Relaxed structures from a DFT study of a vacancy of Ge next to interstitial H in Ge (Fd-3m); at the measured lattice

They can include metastable forms, forms that only their symmetry keeps from distorting, and reference structures, such as a clean host or a free molecule. Many lattices were held, and may come from another functional. Learned potentials proposed many of the starting structures, and made any amorphous part.

A supercell with the defect (63 Ge and 1 H atoms, charge -3), relaxed in r2SCAN:
64
Lattice="-11.3141 0.0001 0 -0.0001 11.3155 0 0 0 -11.3156" pbc="T T T"
H -0.201 11.115 -11.158
Ge -1.801 9.514 -11.064
Ge -4.919 0.718 -10.6
Ge -7.776 3.539 -10.624
Ge -2.135 3.53 -10.635
Ge -10.597 6.396 -10.6
Ge -4.894 6.421 -10.647
Ge -7.785 9.181 -10.635
Ge -10.534 0.781 -10.471
Ge -0.778 7.896 -9.344
Ge -3.419 10.538 -9.344
Ge -6.367 2.116 -9.199
Ge -9.198 4.948 -9.199
Ge -3.514 4.98 -9.21
Ge -6.335 7.801 -9.21
Ge -0.718 2.167 -9.145
Ge -9.147 10.598 -9.145
Ge -2.147 0.672 -7.804
Ge -4.941 3.549 -7.801
Ge -7.766 6.374 -7.801
Ge -2.068 6.419 -7.831
Ge -10.642 9.168 -7.804
Ge -4.896 9.247 -7.831
Ge -7.751 0.704 -7.736
Ge -10.61 3.563 -7.736
Ge -3.542 2.111 -6.376
Ge -6.369 4.946 -6.369
Ge -9.203 7.773 -6.376
Ge -3.521 7.794 -6.398
Ge -0.712 10.603 -6.359
Ge -9.228 2.087 -6.329
Ge -0.727 4.978 -6.346
Ge -6.337 10.588 -6.346
Ge -4.941 6.374 -4.97
Ge -10.638 0.676 -4.876
Ge -4.94 0.693 -4.928
Ge -7.794 3.521 -4.947
Ge -2.108 3.498 -4.941
Ge -10.621 6.375 -4.928
Ge -7.817 9.207 -4.941
Ge -2.131 9.184 -4.928
Ge -3.544 4.928 -3.555
Ge -6.387 7.771 -3.555
Ge -6.386 2.1 -3.52
Ge -9.214 4.929 -3.52
Ge -0.659 7.828 -3.491
Ge -3.487 10.656 -3.491
Ge -0.832 2.006 -3.437
Ge -9.309 10.484 -3.437
Ge -2.135 6.368 -2.155
Ge -4.947 9.18 -2.155
Ge -7.82 0.652 -2.134
Ge -10.662 3.495 -2.134
Ge -4.958 3.525 -2.112
Ge -7.79 6.357 -2.112
Ge -1.981 0.429 -1.844
Ge -10.885 9.334 -1.844
Ge -3.498 2.08 -0.77
Ge -9.235 7.817 -0.77
Ge -9.201 2.113 -0.719
Ge -6.34 4.975 -0.703
Ge -0.702 4.972 -0.71
Ge -3.447 7.868 -0.717
Ge -6.343 10.613 -0.71

A supercell with the defect (63 Ge and 1 H atoms, charge -3), relaxed in HSE06:
64
Lattice="-11.3141 0.0001 0 -0.0001 11.3155 0 0 0 -11.3156" pbc="T T T"
H -0.18 11.136 -11.212
Ge -1.808 9.507 -11.051
Ge -4.921 0.714 -10.602
Ge -7.775 3.54 -10.62
Ge -2.138 3.526 -10.632
Ge -10.6 6.394 -10.602
Ge -4.898 6.417 -10.644
Ge -7.788 9.178 -10.632
Ge -10.532 0.782 -10.48
Ge -0.779 7.893 -9.339
Ge -3.422 10.536 -9.34
Ge -6.366 2.114 -9.198
Ge -9.2 4.949 -9.199
Ge -3.518 4.976 -9.207
Ge -6.339 7.797 -9.207
Ge -0.716 2.164 -9.147
Ge -9.151 10.599 -9.147
Ge -2.147 0.672 -7.803
Ge -4.945 3.545 -7.795
Ge -7.77 6.37 -7.796
Ge -2.072 6.417 -7.83
Ge -10.642 9.169 -7.803
Ge -4.898 9.244 -7.83
Ge -7.756 0.705 -7.736
Ge -10.609 3.559 -7.736
Ge -3.54 2.111 -6.375
Ge -6.368 4.947 -6.366
Ge -9.203 7.775 -6.375
Ge -3.524 7.792 -6.396
Ge -0.711 10.605 -6.359
Ge -9.224 2.09 -6.328
Ge -0.727 4.976 -6.349
Ge -6.339 10.589 -6.349
Ge -4.943 6.372 -4.965
Ge -10.636 0.678 -4.877
Ge -4.941 0.693 -4.929
Ge -7.792 3.523 -4.944
Ge -2.11 3.5 -4.94
Ge -10.621 6.374 -4.93
Ge -7.815 9.205 -4.94
Ge -2.131 9.184 -4.929
Ge -3.541 4.932 -3.551
Ge -6.383 7.774 -3.551
Ge -6.382 2.102 -3.52
Ge -9.213 4.932 -3.52
Ge -0.656 7.832 -3.491
Ge -3.483 10.66 -3.491
Ge -0.833 2.006 -3.44
Ge -9.308 10.482 -3.44
Ge -2.131 6.371 -2.151
Ge -4.944 9.184 -2.151
Ge -7.82 0.651 -2.134
Ge -10.663 3.494 -2.134
Ge -4.954 3.524 -2.111
Ge -7.79 6.36 -2.111
Ge -1.967 0.42 -1.841
Ge -10.894 9.348 -1.841
Ge -3.494 2.075 -0.774
Ge -9.24 7.821 -0.774
Ge -9.195 2.12 -0.72
Ge -6.342 4.972 -0.704
Ge -0.705 4.968 -0.708
Ge -3.451 7.864 -0.711
Ge -6.347 10.61 -0.708

A supercell with the defect (63 Ge and 1 H atoms, charge -3), relaxed in PBEsol:
64
Lattice="-11.3141 0.0001 0 -0.0001 11.3155 0 0 0 -11.3156" pbc="T T T"
Ge -1.767 9.548 -11.124
H -0.227 11.089 -11.142
Ge -4.916 0.715 -10.597
Ge -7.778 3.537 -10.625
Ge -2.136 3.526 -10.634
Ge -10.6 6.399 -10.597
Ge -4.884 6.431 -10.646
Ge -7.788 9.18 -10.634
Ge -10.536 0.778 -10.463
Ge -0.787 7.919 -9.367
Ge -3.396 10.528 -9.367
Ge -6.368 2.116 -9.199
Ge -9.198 4.947 -9.2
Ge -3.512 4.98 -9.208
Ge -6.335 7.803 -9.208
Ge -0.719 2.171 -9.136
Ge -9.144 10.596 -9.136
Ge -2.149 0.664 -7.806
Ge -4.945 3.549 -7.799
Ge -7.765 6.37 -7.799
Ge -2.059 6.427 -7.842
Ge -10.65 9.167 -7.806
Ge -4.888 9.257 -7.841
Ge -7.748 0.707 -7.729
Ge -10.608 3.566 -7.729
Ge -3.544 2.108 -6.381
Ge -6.367 4.948 -6.364
Ge -9.206 7.771 -6.381
Ge -3.525 7.79 -6.408
Ge -0.71 10.606 -6.358
Ge -9.228 2.086 -6.325
Ge -0.726 4.983 -6.343
Ge -6.332 10.589 -6.343
Ge -4.94 6.375 -4.966
Ge -10.639 0.675 -4.87
Ge -4.937 0.697 -4.922
Ge -7.793 3.522 -4.945
Ge -2.112 3.492 -4.944
Ge -10.618 6.378 -4.922
Ge -7.823 9.204 -4.944
Ge -2.134 9.181 -4.936
Ge -3.541 4.926 -3.556
Ge -6.389 7.774 -3.556
Ge -6.387 2.101 -3.515
Ge -9.213 4.927 -3.515
Ge -0.659 7.84 -3.49
Ge -3.475 10.657 -3.49
Ge -0.845 1.994 -3.431
Ge -9.321 10.471 -3.431
Ge -2.13 6.366 -2.157
Ge -4.949 9.185 -2.157
Ge -7.825 0.643 -2.134
Ge -10.671 3.489 -2.134
Ge -4.954 3.524 -2.11
Ge -7.791 6.361 -2.11
Ge -1.965 0.399 -1.824
Ge -10.916 9.351 -1.824
Ge -3.487 2.07 -0.774
Ge -9.244 7.828 -0.774
Ge -9.204 2.11 -0.721
Ge -6.335 4.98 -0.699
Ge -0.702 4.972 -0.706
Ge -3.437 7.878 -0.727
Ge -6.343 10.614 -0.706

A supercell with the defect (63 Ge and 1 H atoms, charge -3), relaxed in RPBE:
64
Lattice="-11.3141 0.0001 0 -0.0001 11.3155 0 0 0 -11.3156" pbc="T T T"
Ge -1.765 9.55 -11.126
H -0.21 11.105 -11.147
Ge -4.913 0.715 -10.598
Ge -7.779 3.536 -10.63
Ge -2.137 3.525 -10.637
Ge -10.599 6.402 -10.598
Ge -4.881 6.434 -10.642
Ge -7.79 9.179 -10.637
Ge -10.532 0.782 -10.462
Ge -0.796 7.92 -9.372
Ge -3.395 10.519 -9.372
Ge -6.37 2.114 -9.202
Ge -9.2 4.945 -9.202
Ge -3.511 4.978 -9.207
Ge -6.337 7.804 -9.207
Ge -0.722 2.172 -9.134
Ge -9.142 10.593 -9.134
Ge -2.151 0.66 -7.81
Ge -4.947 3.548 -7.802
Ge -7.766 6.368 -7.802
Ge -2.057 6.427 -7.841
Ge -10.654 9.164 -7.81
Ge -4.888 9.258 -7.841
Ge -7.747 0.707 -7.725
Ge -10.608 3.568 -7.725
Ge -3.546 2.107 -6.386
Ge -6.368 4.946 -6.366
Ge -9.208 7.77 -6.386
Ge -3.525 7.79 -6.408
Ge -0.71 10.605 -6.358
Ge -9.23 2.084 -6.322
Ge -0.725 4.988 -6.336
Ge -6.327 10.591 -6.336
Ge -4.94 6.375 -4.969
Ge -10.64 0.674 -4.867
Ge -4.931 0.7 -4.914
Ge -7.793 3.522 -4.946
Ge -2.112 3.489 -4.947
Ge -10.614 6.384 -4.914
Ge -7.825 9.203 -4.947
Ge -2.134 9.181 -4.933
Ge -3.542 4.926 -3.559
Ge -6.389 7.774 -3.559
Ge -6.39 2.101 -3.513
Ge -9.213 4.925 -3.513
Ge -0.653 7.848 -3.48
Ge -3.467 10.662 -3.48
Ge -0.855 1.986 -3.429
Ge -9.328 10.461 -3.429
Ge -2.131 6.367 -2.159
Ge -4.948 9.185 -2.159
Ge -7.828 0.637 -2.139
Ge -10.678 3.487 -2.139
Ge -4.952 3.523 -2.11
Ge -7.792 6.363 -2.11
Ge -1.942 0.385 -1.806
Ge -10.93 9.373 -1.806
Ge -3.482 2.063 -0.781
Ge -9.252 7.833 -0.781
Ge -9.205 2.109 -0.73
Ge -6.332 4.982 -0.696
Ge -0.702 4.972 -0.707
Ge -3.436 7.879 -0.722
Ge -6.343 10.614 -0.707
